Relaxed structures: amorphous Fe51Co28B21

A learned potential made each cell by melting and quenching, and DFT then relaxed it at 0 K.

A cell of the glass, with its volume free (B21Co27Fe50), relaxed in r2SCAN:
98
Lattice="10.0033 0 0 0 10.0033 0 0 0 10.0033" pbc="T T T"
Fe 0.272 2.078 0.049
Co 8.367 8.072 0.032
Fe 2.538 0.982 0.345
Co 7.631 5.69 0.336
Fe 0.606 4.674 0.432
Fe 1.605 6.981 0.584
Co 6.533 1.641 0.671
Fe 4.377 2.748 0.737
Fe 8.607 0.605 0.758
Fe 4.031 7.307 0.793
Fe 4.905 9.791 0.775
B 6.997 9.383 0.993
Fe 8.327 3.305 1.167
Fe 3.135 4.979 1.198
Fe 6.35 7.511 1.647
Co 2.593 8.922 1.647
Co 6.119 4.456 1.673
Fe 9.351 6.452 1.703
Co 0.852 0.463 1.949
Fe 2.038 2.826 1.901
B 1.247 5.694 2.248
B 5.266 1.571 2.258
Fe 8.673 8.837 2.324
B 2.736 6.804 2.486
Fe 3.462 0.911 2.684
Co 0.158 3.808 2.79
Fe 0.899 7.905 2.861
Fe 6.477 0.031 2.979
Fe 6.783 2.633 3.042
Fe 4.364 3.396 3.015
Co 7.492 5.949 3.045
Fe 4.718 6.02 2.983
Fe 4.341 8.412 3.114
Co 8.841 1.522 3.171
B 0.845 1.633 3.576
Fe 2.496 4.921 3.659
B 0.125 9.926 3.723
B 8.798 7.382 3.835
B 6.04 4.583 3.854
Fe 2.178 9.693 4.236
Fe 8.183 4.117 4.251
Fe 0.127 5.839 4.288
Fe 6.58 7.774 4.274
Fe 2.444 2.547 4.395
Fe 5.091 1.501 4.546
Co 8.339 9.379 4.55
Co 2.548 7.095 4.771
Fe 9.924 2.951 5.134
B 6.316 3.352 5.065
Fe 0.344 8.291 5.14
Fe 7.51 1.599 5.181
Co 4.35 4.226 5.231
B 6.41 9.754 5.249
Co 4.76 6.631 5.269
Fe 4.362 8.993 5.44
Fe 0.434 0.712 5.723
Co 6.714 5.42 5.706
Co 1.627 4.502 5.793
Fe 3.317 1.221 6.116
Fe 8.507 7.192 6.085
B 1.643 2.362 6.263
B 3.237 5.652 6.36
Co 9.332 5.069 6.57
B 8.893 1.765 6.685
Co 2.124 8.944 6.658
Co 7.769 3.443 6.789
Fe 1.233 6.579 6.76
Co 6.27 8.071 6.813
Fe 8.118 9.848 6.827
Co 5.643 0.476 6.978
Fe 5.501 2.846 6.954
Fe 3.084 3.483 7.211
B 3.78 9.797 7.447
Fe 4.996 5.258 7.48
Fe 3.789 7.426 7.458
Co 0.318 2.882 7.583
Fe 0.011 8.636 7.632
Fe 1.697 0.942 8.005
Fe 7.317 5.95 7.996
B 7.977 8.079 8.044
B 0.809 4.743 8.114
B 5.03 9.154 8.428
B 1.662 7.677 8.514
Co 4.101 1.622 8.622
Fe 8.171 1.83 8.627
B 6.123 1.557 8.651
Fe 2.616 5.648 8.689
Co 9.822 6.506 8.814
B 4.194 3.859 8.913
Fe 8.829 4.191 8.91
B 8.912 9.788 8.853
Co 6.87 9.735 8.996
Co 6.402 3.568 9.156
Co 6.013 7.531 9.226
Fe 3.097 8.965 9.189
Co 2.233 3.268 9.421
Fe 5.176 5.469 9.842
Fe 0.631 9.168 9.963

A cell of the glass, with its volume free (B21Co29Fe52), relaxed in r2SCAN:
102
Lattice="10.1533 0 0 0 10.1533 0 0 0 10.1533" pbc="T T T"
Co 8.49 2.45 0.031
B 2.753 5.196 0.078
Fe 3.672 3.129 0.194
Fe 9.087 4.896 0.164
Fe 5.569 1.233 0.34
Fe 6.787 8.8 0.433
Co 4.227 9.339 0.523
Co 6.344 3.484 0.728
Fe 6.892 6.088 1.137
Fe 1.098 6.42 1.221
B 9.39 0.863 1.286
B 2.128 2.29 1.441
B 3.093 6.24 1.421
Fe 1.218 0.441 1.635
Fe 4.788 7.271 1.563
Fe 0.094 2.673 1.736
B 8.113 7.791 1.814
Co 10.075 8.677 1.751
Fe 4.54 4.715 1.921
Fe 2.134 4.33 1.987
Fe 2.494 8.371 2.013
B 0.104 4.678 2.075
Co 8.234 4.114 2.227
Fe 8.026 9.788 2.241
Fe 3.597 0.858 2.293
Co 7.815 1.888 2.318
B 3.513 2.91 2.379
Co 9.297 6.377 2.432
Co 5.844 0.218 2.483
B 6.401 4.625 2.744
Fe 5.492 2.6 3.032
Co 6.499 7.998 2.978
B 5.547 6.22 3.12
Fe 3.3 6.188 3.477
Fe 9.92 0.501 3.601
Co 1.682 2.207 3.622
Fe 4.336 8.807 3.572
Co 0.923 7.612 3.701
B 9.222 4.796 3.779
Fe 8.833 8.333 3.95
Co 1.077 5.112 4.008
Fe 7.5 6.062 4.049
Co 2.098 10.013 3.96
Co 9.615 2.811 4.206
Fe 3.354 3.633 4.343
Co 7.197 1.301 4.523
Fe 7.382 3.638 4.524
Co 5.32 4.804 4.479
B 9.581 6.382 4.528
Co 4.691 0.69 4.652
Co 2.772 7.81 5.014
Fe 6.596 9.115 5.014
Fe 5.202 7.035 5.26
Fe 8.717 0.034 5.787
Fe 2.804 1.523 5.802
Fe 5.221 2.635 5.76
Co 0.617 9.04 5.777
Fe 9.263 4.664 5.879
Co 3.132 5.598 5.853
B 2.573 9.589 5.861
B 8.661 2.415 5.987
Co 1.434 3.756 5.99
Fe 0.865 6.474 6.142
Fe 8.561 7.453 6.145
Fe 0.393 1.569 6.349
Fe 6.981 5.755 6.446
Co 4.426 9.143 6.47
B 3.416 3.413 6.638
Fe 6.269 0.709 6.843
Fe 5.024 4.701 6.914
B 6.378 7.96 6.883
Co 7.159 3.239 6.964
B 0.782 4.83 7.53
Fe 2.429 7.78 7.46
Fe 1.853 0.022 7.69
B 9.896 0.007 7.725
Fe 4.719 6.899 7.727
Co 7.814 9.158 7.778
Fe 8.423 1.375 7.877
Fe 10.049 8.164 7.916
Fe 9.633 3.361 7.973
Fe 9.084 5.847 7.976
Fe 4.13 0.985 8.104
Co 2.163 2.565 8.069
Co 2.833 4.941 8.152
Co 5.013 3.065 8.492
Fe 5.478 9.069 8.6
Co 7.05 6.908 8.694
B 3.313 9.185 8.79
B 6.781 2.197 8.861
Fe 7.074 4.501 8.871
Fe 1.032 6.264 9
B 6.977 0.413 9.094
Fe 0.4 1.376 9.335
Co 4.905 5.356 9.668
Fe 3.226 7.251 9.736
B 5.418 7.347 9.813
Fe 1.284 8.824 9.802
Fe 8.937 9.839 9.83
Fe 1.142 3.796 9.947
Fe 2.726 0.871 9.989
Fe 9.058 7.377 10.102

A cell of the glass, with its volume free (B21Co27Fe50), relaxed in r2SCAN:
98
Lattice="10.0083 0 0 0 10.0083 0 0 0 10.0083" pbc="T T T"
Fe 3.22 7.891 0.207
Co 7.098 0.17 0.411
Co 1.725 5.912 0.514
Fe 1.747 9.864 0.505
Co 5.947 4.019 0.641
B 5.232 7.542 0.717
B 9.856 5.05 0.8
Fe 4.753 9.787 0.876
Fe 1.25 3.467 0.979
Fe 9.49 8.946 1.122
Fe 9.782 1.432 1.28
Fe 3.593 4.054 1.547
Fe 7.143 7.969 1.509
Fe 7.446 2.417 1.629
Fe 7.707 5.19 1.611
Co 5.044 2.119 1.812
B 3.249 6.246 1.766
Fe 2.699 1.539 1.973
Co 5.414 5.972 1.99
Fe 9.569 6.701 2.074
Fe 1.672 7.788 2.096
B 3.036 9.416 2.066
B 6.233 0.476 2.284
Fe 9.454 3.837 2.419
Co 8.162 0.225 2.742
Fe 4.328 7.9 2.658
Fe 1.401 5.144 2.824
B 8.94 2.037 3.174
Fe 0.558 0.161 3.405
Fe 4.46 0.385 3.397
Fe 5.663 4.135 3.406
Co 1.171 2.506 3.464
Co 3.546 5.505 3.609
Fe 7.293 6.419 3.561
B 9.315 5.571 3.723
Fe 6.376 8.933 3.821
Fe 6.643 1.839 3.93
Fe 8.862 8.275 3.872
Co 2.52 8.956 3.978
B 2.533 0.997 4.08
Co 7.929 3.908 4.127
Co 3.864 2.62 4.295
Fe 0.889 7.105 4.333
B 2.353 3.914 4.578
B 4.428 8.716 4.642
Co 5.329 6.778 4.659
Co 0.361 4.365 5.008
Fe 9.23 1.967 5.146
B 2.081 5.551 5.052
B 9.78 9.949 5.267
B 7.264 7.656 5.366
Fe 7.704 0.019 5.492
B 5.606 3.148 5.509
Co 8.731 6.126 5.568
Fe 3.223 7.238 5.579
Co 3.448 0.173 5.804
Fe 1.659 1.928 5.774
Fe 4.221 4.709 5.787
Fe 6.627 5.101 5.794
Fe 5.567 1.084 5.869
B 8.625 3.939 5.985
Co 1.348 8.998 6.084
Fe 9.115 8.324 6.43
Fe 5.575 8.615 6.371
Fe 0.948 6.543 6.647
Co 7.278 2.614 6.833
Fe 2.06 4.278 6.778
Fe 9.633 0.581 7.236
Fe 4.045 2.556 7.203
Co 9.889 3.132 7.372
Fe 4.953 6.467 7.402
Co 7.22 7.139 7.434
Co 7.022 0.101 7.733
Fe 8.303 4.982 7.71
Fe 3.346 8.386 7.696
B 1.925 2.456 7.761
B 3.946 4.671 7.899
B 9.293 6.835 7.855
Fe 2.005 0.418 7.956
Co 4.726 0.414 8.028
Fe 6.012 4.329 8.117
Co 2.617 6.257 8.218
Fe 0.394 5.135 8.737
Fe 0.846 8.112 8.769
Co 8.479 8.737 8.908
Fe 8.413 1.54 9.026
Co 5.672 8.376 8.976
Fe 2.495 3.923 9.084
Fe 5.986 2.043 9.238
B 0.058 0.088 9.305
Co 0.77 2.021 9.289
B 3.427 9.717 9.281
B 4.443 3.54 9.362
Co 3.366 1.789 9.706
Co 6.591 6.242 9.654
Fe 8.398 3.786 9.772
Fe 4.274 5.684 9.798
Fe 8.857 6.617 9.837

A cell of the glass, with its volume free (B21Co29Fe52), relaxed in r2SCAN:
102
Lattice="10.1498 0 0 0 10.1498 0 0 0 10.1498" pbc="T T T"
Co 7.366 1.635 0
Fe 9.979 8.468 0.01
Co 1.714 9.784 0.055
Co 7.726 9.243 0.181
Co 9.579 0.614 0.549
Fe 5.162 5.064 0.552
Fe 2.066 7.45 0.602
Co 5.173 2.51 0.734
B 6.891 3.552 0.711
Fe 3.335 1.113 0.782
B 0.826 4.024 0.808
Co 5.646 10.093 0.975
Co 9.043 3.267 1.078
Fe 8.29 6.98 1.295
Fe 4.502 7.558 1.269
Fe 3.149 3.628 1.407
B 3.277 5.786 1.483
B 7.735 0.531 1.632
B 1.216 0.948 1.611
B 6.3 6.57 1.682
B 0.184 7.249 1.748
B 6.609 8.301 1.666
Fe 1.233 5.456 2.08
Co 7.296 4.892 2.156
Co 0.87 9.172 2.234
Fe 3.218 9.368 2.185
Fe 8.647 9.046 2.45
Fe 7.111 2.362 2.514
Co 1.158 2.869 2.475
Co 4.71 1.27 2.73
Fe 9.477 1.229 2.793
Co 5.155 3.73 2.897
Fe 2.715 7.216 3.138
Co 9.312 5.683 3.216
Fe 5.007 6.001 3.255
Co 9.092 3.438 3.419
Fe 5.193 8.567 3.442
Fe 1.968 0.748 3.543
Fe 2.927 4.756 3.519
Co 7.221 7.253 3.535
Fe 6.993 0.22 3.84
Fe 10.045 7.703 3.787
B 0.839 4.324 3.946
Fe 3.287 2.545 4.16
B 1.666 8.873 4.218
Fe 7.054 4.629 4.419
B 8.238 8.713 4.56
Fe 9.943 9.956 4.581
Fe 5.764 2.406 4.731
Co 4.338 0.289 4.757
Fe 0.702 2.298 4.936
B 3.56 6.068 4.936
Fe 1.294 6.191 4.936
Fe 8.281 1.93 5.118
Fe 3.408 8.175 5.355
Fe 9.448 4.563 5.503
Co 5.62 6.585 5.545
Co 4.669 4.373 5.578
Fe 8.713 6.933 5.596
Co 6.251 8.839 5.68
Fe 2.2 4.085 5.765
Co 1.868 0.345 6.027
Fe 0.858 8.275 6.137
B 9.835 0.887 6.319
B 7.266 5.554 6.272
Fe 6.203 0.955 6.447
Co 3.71 2.07 6.437
Co 8.503 9.399 6.511
Co 7.253 3.525 6.629
B 5.409 2.962 7.048
Fe 3.134 6.092 7.03
Fe 4.175 9.9 7.016
Fe 9.677 2.81 7.119
Fe 0.761 5.459 7.378
Fe 7.328 7.357 7.537
Fe 4.861 7.75 7.567
Fe 1.773 3.025 7.837
Fe 8.56 5.248 7.818
Fe 8.108 1.128 7.889
Fe 5.767 5.464 7.859
Co 9.846 7.496 7.937
Fe 2.323 8.472 8.076
Fe 0.298 0.098 8.19
Fe 3.932 3.949 8.16
Fe 2.639 0.892 8.446
Fe 6.372 9.571 8.393
B 8.53 8.971 8.504
Fe 4.984 1.466 8.747
B 8.224 3.228 8.666
B 1.605 6.692 8.816
Co 6.298 3.435 8.884
Co 10.048 3.959 9.166
B 9.393 2.033 9.302
Co 3.837 6.55 9.317
B 8.381 7.239 9.36
B 3.258 2.69 9.618
Co 4.095 9.193 9.577
Fe 2.245 4.876 9.695
Fe 6.249 7.361 9.748
Co 7.708 5.217 9.926
Fe 1.236 2.201 10.102
Fe 10.139 6.033 10.103
